Relaxed surfaces of Ba4Te3 (I-43d)

Miller indices refer to the conventional cell with roughly a = 10.6 Å. A slab's termination, or an adsorbate's site, needn't be the most stable one. Unless it was free, the lattice is the bulk crystal's, which may come from another functional.

A (211) slab (16 Ba and 12 Te atoms, net moment 7.9 μB), relaxed in r2SCAN with the first 10 atoms held:
28
Lattice="9.0277 0 0 0 14.7421 0 0 0 24.0091" pbc="T T F"
Te 2.257 9.214 10.636
Te 6.771 12.899 10.636
Ba 4.084 0 11.853
Ba 8.597 7.371 11.853
Ba 5.588 10.003 12.156
Ba 1.074 12.111 12.156
Ba 2.795 3.686 12.764
Ba 7.309 3.686 12.764
Te 0.752 0.921 13.296
Te 5.266 6.45 13.296
Ba 2.7 2.407 8.034
Ba 7.214 4.964 8.034
Ba 8.822 10.871 8.693
Ba 4.308 11.242 8.693
Te 6.548 8.369 8.996
Te 2.034 13.744 8.996
Ba 8.483 1.018 9.977
Ba 3.969 6.353 9.977
Te 5.308 2.889 10.14
Te 0.795 4.482 10.14
Te 8.36 10.099 14.366
Te 3.847 12.014 14.366
Te 5.104 1.702 14.695
Te 0.59 5.669 14.695
Ba 2.582 8.521 14.672
Ba 7.096 13.592 14.672
Ba 7.003 7.494 15.966
Ba 2.489 14.619 15.966

A (211) slab (16 Ba and 12 Te atoms, net moment 7.8 μB), relaxed in r2SCAN with the first 14 atoms held:
28
Lattice="9.0277 0 0 0 14.7421 0 0 0 24.0091" pbc="T T F"
Ba 2.7 2.407 6.784
Ba 7.214 4.964 6.784
Ba 8.822 10.871 7.443
Ba 4.308 11.242 7.443
Te 6.548 8.369 7.746
Te 2.034 13.744 7.746
Ba 8.483 1.018 8.727
Ba 3.969 6.353 8.727
Te 5.308 2.889 8.89
Te 0.795 4.482 8.89
Te 2.257 9.214 9.386
Te 6.771 12.899 9.386
Ba 4.084 0 10.603
Ba 8.597 7.371 10.603
Ba 5.566 10.036 10.876
Ba 1.052 12.077 10.876
Ba 7.195 3.613 11.854
Ba 2.681 3.758 11.854
Te 0.592 0.845 11.986
Te 5.106 6.526 11.986
Te 8.3 10.128 13.112
Te 3.787 11.986 13.112
Ba 2.492 8.563 13.449
Ba 7.006 13.55 13.449
Te 4.935 1.655 13.579
Te 0.422 5.716 13.579
Ba 6.817 7.603 14.707
Ba 2.303 14.51 14.707

A (211) slab (16 Ba and 12 Te atoms, net moment 8 μB), relaxed in r2SCAN with the first 14 atoms held:
28
Lattice="9.0277 0 0 0 14.7421 0 0 0 24.0091" pbc="T T F"
Ba 7.003 7.494 6.793
Ba 2.489 14.619 6.793
Te 5.104 1.702 8.064
Te 0.59 5.669 8.064
Ba 2.582 8.521 8.087
Ba 7.096 13.592 8.087
Te 8.36 10.099 8.393
Te 3.847 12.014 8.393
Te 0.752 0.921 9.463
Te 5.266 6.45 9.463
Ba 2.795 3.686 9.995
Ba 7.309 3.686 9.995
Ba 5.588 10.003 10.603
Ba 1.074 12.111 10.603
Ba 8.625 7.461 11.056
Ba 4.111 14.652 11.056
Te 2.384 9.259 12.053
Te 6.897 12.854 12.053
Te 5.334 2.869 12.642
Te 0.82 4.502 12.642
Ba 8.527 1.011 12.793
Ba 4.013 6.36 12.793
Te 6.583 8.373 13.834
Te 2.069 13.74 13.834
Ba 8.9 10.864 14.109
Ba 4.386 11.249 14.109
Ba 2.713 2.43 14.757
Ba 7.227 4.941 14.757

A (211) slab with H added as an adsorbate (16 Ba, 1 H and 12 Te atoms, net moment 6.9 μB), relaxed in r2SCAN with the first 14 atoms held:
29
Lattice="9.0277 0 0 0 14.7421 0 0 0 24.0091" pbc="T T F"
Ba 7.003 7.494 6.793
Ba 2.489 14.619 6.793
Te 5.104 1.702 8.064
Te 0.59 5.669 8.064
Ba 2.582 8.521 8.087
Ba 7.096 13.592 8.087
Te 8.36 10.099 8.393
Te 3.847 12.014 8.393
Te 0.752 0.921 9.463
Te 5.266 6.45 9.463
Ba 2.795 3.686 9.995
Ba 7.309 3.686 9.995
Ba 5.588 10.003 10.603
Ba 1.074 12.111 10.603
Ba 8.655 7.571 11.024
Ba 4.06 14.724 11.076
Te 6.892 12.915 11.906
Te 2.403 9.318 12.126
Te 0.801 4.646 12.549
Te 5.335 2.955 12.691
Ba 3.978 6.412 12.839
Ba 8.514 1.049 12.857
Te 6.65 8.259 13.815
Te 2.047 13.725 13.888
Ba 4.491 11.348 14.138
Ba 8.774 10.986 14.16
Ba 2.533 2.465 14.708
Ba 7.374 4.778 14.831
H 8.88 2.597 15.058

A (211) slab with H added as an adsorbate (16 Ba, 1 H and 12 Te atoms, net moment 6.8 μB), relaxed in r2SCAN with the first 14 atoms held:
29
Lattice="9.0277 0 0 0 14.7421 0 0 0 24.0091" pbc="T T F"
Ba 2.7 2.407 6.784
Ba 7.214 4.964 6.784
Ba 8.822 10.871 7.443
Ba 4.308 11.242 7.443
Te 6.548 8.369 7.746
Te 2.034 13.744 7.746
Ba 8.483 1.018 8.727
Ba 3.969 6.353 8.727
Te 5.308 2.889 8.89
Te 0.795 4.482 8.89
Te 2.257 9.214 9.386
Te 6.771 12.899 9.386
Ba 4.084 0 10.603
Ba 8.597 7.371 10.603
Ba 5.56 10.039 10.853
Ba 1.062 12.059 10.894
Ba 7.204 3.597 11.862
Ba 2.681 3.752 11.855
Te 0.601 0.841 11.985
Te 5.115 6.528 11.96
Te 8.287 10.113 13.123
Te 3.805 11.966 13.137
Ba 7.012 13.542 13.44
Te 4.94 1.655 13.583
Te 0.419 5.708 13.583
Ba 2.537 8.539 13.582
Ba 6.745 7.607 14.72
Ba 2.31 14.508 14.706
H 4.374 8.202 15.24

A (211) slab with H added as an adsorbate (16 Ba, 1 H and 12 Te atoms, net moment 6.9 μB), relaxed in r2SCAN with the first 14 atoms held:
29
Lattice="9.0277 0 0 0 14.7421 0 0 0 24.0091" pbc="T T F"
Ba 7.003 7.494 6.793
Ba 2.489 14.619 6.793
Te 5.104 1.702 8.064
Te 0.59 5.669 8.064
Ba 2.582 8.521 8.087
Ba 7.096 13.592 8.087
Te 8.36 10.099 8.393
Te 3.847 12.014 8.393
Te 0.752 0.921 9.463
Te 5.266 6.45 9.463
Ba 2.795 3.686 9.995
Ba 7.309 3.686 9.995
Ba 5.588 10.003 10.603
Ba 1.074 12.111 10.603
Ba 4.17 14.723 11.05
Ba 8.601 7.434 11.068
Te 2.442 9.25 11.902
Te 6.842 12.8 12.148
Te 5.387 2.849 12.653
Te 0.861 4.523 12.656
Ba 8.55 0.983 12.786
Ba 4.053 6.335 12.789
Te 2.15 13.672 13.689
Te 6.583 8.383 13.913
Ba 0.058 10.731 14.194
Ba 4.188 10.968 14.406
Ba 2.744 2.413 14.711
Ba 7.252 4.93 14.744
H 2.116 10.344 15.553

A (211) slab with CO added as an adsorbate (16 Ba, 1 C, 1 O and 12 Te atoms, net moment 5.9 μB), relaxed in r2SCAN with the first 14 atoms held:
30
Lattice="9.0277 0 0 0 14.7421 0 0 0 24.0091" pbc="T T F"
Ba 7.003 7.494 6.793
Ba 2.489 14.619 6.793
Te 5.104 1.702 8.064
Te 0.59 5.669 8.064
Ba 2.582 8.521 8.087
Ba 7.096 13.592 8.087
Te 8.36 10.099 8.393
Te 3.847 12.014 8.393
Te 0.752 0.921 9.463
Te 5.266 6.45 9.463
Ba 2.795 3.686 9.995
Ba 7.309 3.686 9.995
Ba 5.588 10.003 10.603
Ba 1.074 12.111 10.603
Ba 4.124 14.613 11.038
Ba 8.737 7.41 11.072
Te 6.972 12.837 11.934
Te 2.268 9.376 12.219
Te 5.286 2.79 12.547
Te 0.675 4.411 12.644
Ba 8.422 1.051 12.975
Ba 3.862 6.326 13.042
Te 6.679 8.479 13.632
Te 2.069 13.809 13.812
Ba 4.509 11.384 14.158
Ba 8.812 11.095 14.385
Ba 2.898 2.747 15.091
Ba 7.006 4.972 15.08
C 4.334 5.021 15.169
O 4.778 4.159 16.044

A (211) slab (16 Ba and 12 Te atoms, net moment 6.1 μB), relaxed in r2SCAN with the first 14 atoms held:
28
Lattice="9.0277 0 0 0 14.7421 0 0 0 24.0091" pbc="T T F"
Ba 7.003 7.494 6.793
Ba 2.489 14.619 6.793
Te 5.104 1.702 8.064
Te 0.59 5.669 8.064
Ba 2.582 8.521 8.087
Ba 7.096 13.592 8.087
Te 8.36 10.099 8.393
Te 3.847 12.014 8.393
Te 0.752 0.921 9.463
Te 5.266 6.45 9.463
Ba 2.795 3.686 9.995
Ba 7.309 3.686 9.995
Ba 5.588 10.003 10.603
Ba 1.074 12.111 10.603
Ba 8.657 7.516 11.045
Ba 4.099 14.62 11.002
Te 6.903 12.885 11.921
Te 2.381 9.311 12.1
Te 5.241 2.896 12.592
Te 0.72 4.451 12.652
Ba 3.906 6.387 12.823
Ba 8.418 1.015 12.931
Te 6.598 8.289 13.766
Te 2.099 13.859 13.811
Ba 4.474 11.355 14.142
Ba 8.771 10.979 14.166
Ba 7.103 4.825 14.943
Ba 2.814 2.522 15.006
